Relaxed surfaces of NbV2O6 (Pmn21)

Miller indices refer to the conventional cell with roughly a = 9.0 Å, b = 4.6 Å, c = 4.6 Å. A slab's termination, or an adsorbate's site, needn't be the most stable one. Unless it was free, the lattice is the bulk crystal's, which may come from another functional.

A (011) slab (8 Nb, 48 O and 16 V atoms, net moment 24 μB), relaxed in r2SCAN with the first 30 atoms held:
72
Lattice="6.5123 0 0 0 8.9812 0 0 0 27.1751" pbc="T T F"
Nb 5.795 0 11.902
V 2.497 1.495 11.925
O 4.407 4.491 11.942
V 2.497 7.486 11.925
O 0.464 1.513 11.978
O 4.35 1.495 11.971
V 5.629 2.996 12.049
O 0.422 4.491 11.963
V 5.629 5.986 12.049
O 0.464 7.468 11.978
O 4.35 7.486 11.971
Nb 2.35 4.491 12.092
O 2.411 0 13.231
O 2.426 2.977 13.273
O 2.426 6.004 13.273
O 5.675 2.996 13.902
O 5.675 5.986 13.902
O 5.646 0 13.96
Nb 2.54 0 15.159
O 1.095 1.495 15.227
O 3.721 1.513 15.234
V 5.754 1.495 15.181
O 1.152 4.491 15.198
O 3.68 4.491 15.219
O 1.095 7.486 15.227
O 3.721 7.468 15.234
V 5.754 7.486 15.181
V 2.374 2.996 15.305
Nb 5.607 4.491 15.348
V 2.374 5.986 15.305
O 5.658 0 7.485
O 5.677 2.917 7.467
O 5.677 6.064 7.467
V 5.667 1.508 8.444
V 5.667 7.474 8.444
O 1.148 1.471 8.495
O 3.647 1.5 8.461
O 1.209 4.491 8.484
O 3.67 4.491 8.549
O 1.148 7.51 8.495
O 3.647 7.482 8.461
Nb 2.402 0 8.803
V 2.414 3.003 8.839
Nb 5.662 4.491 8.754
V 2.414 5.979 8.839
O 5.664 0 9.969
O 5.687 2.996 9.98
O 5.687 5.985 9.98
O 2.397 0 10.647
O 2.421 2.998 10.608
O 2.421 5.983 10.608
O 5.674 0 16.504
O 5.684 2.962 16.569
O 5.684 6.019 16.569
O 2.384 0 17.222
O 2.424 2.966 17.177
O 2.424 6.015 17.177
Nb 5.627 0 18.33
V 5.685 2.99 18.402
V 5.685 5.991 18.402
V 2.391 1.443 18.633
O 0.418 4.491 18.575
V 2.391 7.539 18.633
O 0.376 1.498 18.727
O 4.391 1.462 18.67
Nb 2.41 4.491 18.683
O 4.498 4.491 18.724
O 0.376 7.483 18.727
O 4.391 7.52 18.67
O 2.388 0 19.672
O 2.414 2.944 19.721
O 2.414 6.038 19.721

A (010) slab (6 Nb, 36 O and 12 V atoms, net moment 18 μB), relaxed in r2SCAN with the first 22 atoms held:
54
Lattice="4.6056 0 0 0 8.9812 0 0 0 28.1632" pbc="T T F"
O 3.632 1.495 11.565
O 3.632 7.486 11.565
O 1.329 2.996 11.994
O 1.329 5.986 11.994
O 1.349 0 12.055
V 2.289 1.495 12.843
V 2.289 7.486 12.843
Nb 2.303 4.491 13.065
O 3.152 0 13.827
O 3.192 2.977 13.846
O 3.192 6.004 13.846
O 0.889 1.513 14.317
O 0.849 4.491 14.336
O 0.889 7.468 14.317
Nb 0 0 15.099
V 4.592 2.996 15.32
V 4.592 5.986 15.32
O 3.652 4.491 16.108
O 3.632 1.495 16.169
O 3.632 7.486 16.169
O 1.329 2.996 16.598
O 1.329 5.986 16.598
O 1.769 2.991 7.321
O 1.769 5.99 7.321
O 1.584 0 7.453
V 2.157 1.494 8.277
V 2.157 7.487 8.277
Nb 2.245 4.491 8.46
O 3.288 0 9.122
O 3.341 2.979 9.193
O 3.341 6.002 9.193
O 0.947 1.494 9.725
O 0.909 4.491 9.704
O 0.947 7.487 9.725
Nb 4.588 0 10.545
V 4.569 2.986 10.695
V 4.569 5.995 10.695
O 3.668 4.491 11.5
O 1.366 0 16.664
V 2.266 1.504 17.468
V 2.266 7.477 17.468
Nb 2.285 4.491 17.618
O 3.249 2.997 18.438
O 3.249 5.985 18.438
O 3.211 0 18.459
O 1.038 1.511 18.97
O 0.986 4.491 19.041
O 1.038 7.47 18.97
Nb 4.548 0 19.704
V 4.46 2.997 19.887
V 4.46 5.985 19.887
O 3.887 4.491 20.71
O 4.072 1.5 20.843
O 4.072 7.482 20.843

A (001) slab (6 Nb, 36 O and 12 V atoms, net moment 18 μB), relaxed in r2SCAN with the first 22 atoms held:
54
Lattice="4.6042 0 0 0 8.9812 0 0 0 28.1569" pbc="T T F"
O 4.369 2.977 11.556
O 4.369 6.004 11.556
O 2.087 1.495 11.996
O 2.027 4.491 12.016
O 2.087 7.486 11.996
Nb 1.017 0 12.97
V 1.239 2.996 12.956
V 1.239 5.986 12.956
O 0.254 4.491 13.818
O 0.236 1.513 13.858
O 0.236 7.468 13.858
O 2.577 0 14.319
O 2.517 2.996 14.298
O 2.517 5.986 14.298
V 3.365 1.495 15.259
Nb 3.587 4.491 15.273
V 3.365 7.486 15.259
O 4.35 0 16.121
O 4.369 2.977 16.161
O 4.369 6.004 16.161
O 2.087 1.495 16.601
O 2.087 7.486 16.601
O 1.719 1.544 7.37
O 1.521 4.491 7.378
O 1.719 7.438 7.37
Nb 1.234 0 8.323
V 1.2 3.035 8.436
V 1.2 5.946 8.436
O 0.028 1.539 9.121
O 0.028 7.442 9.121
O 0.061 4.491 9.174
O 2.476 0 9.688
O 2.426 3.023 9.693
O 2.426 5.958 9.693
V 3.415 1.505 10.616
V 3.415 7.476 10.616
Nb 3.56 4.491 10.761
O 4.349 0 11.477
O 2.08 4.491 16.711
Nb 1.098 0 17.494
V 1.212 2.976 17.579
V 1.212 6.005 17.579
O 0.165 1.478 18.486
O 0.222 4.491 18.465
O 0.165 7.503 18.486
O 2.473 0 18.885
O 2.39 2.914 19.084
O 2.39 6.067 19.084
V 3.485 1.444 19.795
V 3.485 7.537 19.795
Nb 3.633 4.491 19.876
O 4.136 2.971 20.808
O 4.136 6.01 20.808
O 3.794 0 20.86

A (101) slab (6 Nb, 36 O and 12 V atoms, net moment 18 μB), relaxed in r2SCAN with the first 18 atoms held:
54
Lattice="4.6042 0 0 0 10.0933 0 0 0 26.0066" pbc="T T F"
O 2.517 2.144 11.488
O 2.087 7.19 11.488
O 0.254 0.595 11.743
V 3.365 3.917 11.658
O 4.35 5.641 11.743
V 1.239 8.964 11.658
O 2.087 4.53 12.853
O 2.517 9.577 12.853
Nb 3.587 1.258 13.037
Nb 1.017 6.305 13.037
O 4.369 3.01 13.137
O 0.236 8.057 13.137
O 2.027 1.874 14.238
O 2.577 6.92 14.238
V 1.239 3.633 14.392
V 3.365 8.679 14.392
O 4.369 0.317 14.518
O 0.236 5.364 14.518
O 2.915 0.248 7.311
O 1.689 5.294 7.311
O 4.593 3.121 7.434
O 0.011 8.168 7.434
V 3.594 1.791 7.875
V 1.01 6.837 7.875
O 2.191 2.447 8.798
Nb 1.155 4.128 8.822
O 2.413 7.494 8.798
Nb 3.45 9.175 8.822
O 4.54 0.793 9.063
O 0.064 5.839 9.063
O 2.482 4.821 10.08
O 2.122 9.868 10.08
V 1.228 1.55 10.331
O 0.163 3.272 10.295
V 3.376 6.597 10.331
O 4.441 8.319 10.295
V 1.144 0.979 15.694
O 2.467 4.257 15.712
V 3.46 6.025 15.694
O 2.137 9.303 15.712
O 0.174 2.739 15.947
O 4.43 7.785 15.947
O 2.374 1.714 16.973
O 2.231 6.76 16.973
O 0.13 0.083 17.203
Nb 3.515 3.401 17.2
O 4.475 5.13 17.203
Nb 1.089 8.448 17.2
V 3.331 0.698 18.16
V 1.274 5.745 18.16
O 2.296 4.449 18.582
O 2.308 9.496 18.582
O 4.003 2.274 18.713
O 0.601 7.321 18.713
